Relaxed structures from a DFT study of the gas-phase oxidative addition RhCl(CO)2 + SiH2Cl2 → Rh(SiH2Cl)Cl2(CO)2

They can include metastable forms and fragments. Learned potentials proposed many of the starting structures.

A free molecule (2 C, 3 Cl, 2 H, 2 O, 1 Rh and 1 Si atoms, singlet), relaxed in ωB97X-D3(BJ):
11
pbc="F F F"
Rh 0.033 0.53 0.904
C 1.57 1.302 0.067
O 2.488 1.72 -0.444
C -1.245 1.718 0.103
O -2.026 2.379 -0.373
Cl -1.779 -0.494 1.844
Cl 1.408 -1.162 1.67
Si 0.032 -1.315 -0.53
H 1.318 -1.386 -1.246
H -0.48 -2.584 -0.01
Cl -1.319 -0.71 -1.985
